Relaxed crystal structures

Co2TiSi (P63/mmc), relaxed in r2SCAN:
{"group": "P6_3/mmc", "cell": {"a": 3.873, "c": 7.627}, "sites": [["Ti", "2c", "1/3", "2/3", 0.25], ["Co", "4f", "1/3", "2/3", 0.5943], ["Si", "2a", 0, 0, 0]]}

Co2TiSi (P4/mmm), relaxed in r2SCAN:
{"group": "P4/mmm", "cell": {"a": 2.895, "c": 5.664}, "sites": [["Ti", "1a", 0, 0, 0], ["Si", "1b", 0, 0, 0.5], ["Co", "2h", 0.5, 0.5, 0.2664]]}
